Na4PI (I4/mmm)

This crystal was modelled from Na4BiBr (I4/mmm; itself a randomly generated crystal) by replacing Br by I, then replacing Bi by P.

How was it computed?
VASP relaxed the cell in PBE, with PBE PAW potentials (Na_pv, P, I), a 450 eV cutoff, Gaussian smearing of 0.02 eV. A copy was also relaxed with the machine-learned potential MACE-MPA-0.

Computing times, on virtual CPUs of a shared server
Method | k-points | One run
PBE (VASP) | 5×5×5 | 48 s on 1 CPU
MACE-MPA-0 | n/a | under 1 s on 1 CPU
One run is the wall time to compute the 6-atom cell from scratch, at fixed geometry with those k-points, plus any analysis of its bands, orbitals and charges, which differs between methods.

A machine-learned potential finds that this structure, once disturbed, distorts and gains at least 183 meV per atom. The formation energy's elemental references include the I2 molecule and orthorhombic P.

Where are the atoms?
The crystal is tetragonal (I4/mmm). Its primitive cell in POSCAR format:
Na4PI
1.0
-3.4034 3.4034 3.9945
3.4034 -3.4034 3.9945
3.4034 3.4034 -3.9945
Na I P
4 1 1
Direct
0 0.5 0
0.5 0 0
0 0 0.5
0.5 0.5 0.5
0 0 0
0.5 0.5 0

What is known of its stability?
At 0 K, PBE finds no imaginary vibration at the zone centre, though MACE-MPA-0 finds it unstable, with imaginary vibration at the zone centre (down to 70i cm⁻¹).

What does the calculation predict?
Method | Formation energy (eV/atom) | Volume per atom (Å³) | Bulk modulus (GPa) | Highest TO phonon at Γ (cm⁻¹)
PBE | −0.464 | 30.85 | 18 | 203
MACE-MPA-0 | −0.448 | 31.68 | 21 | 207

It has no band gap in PBE.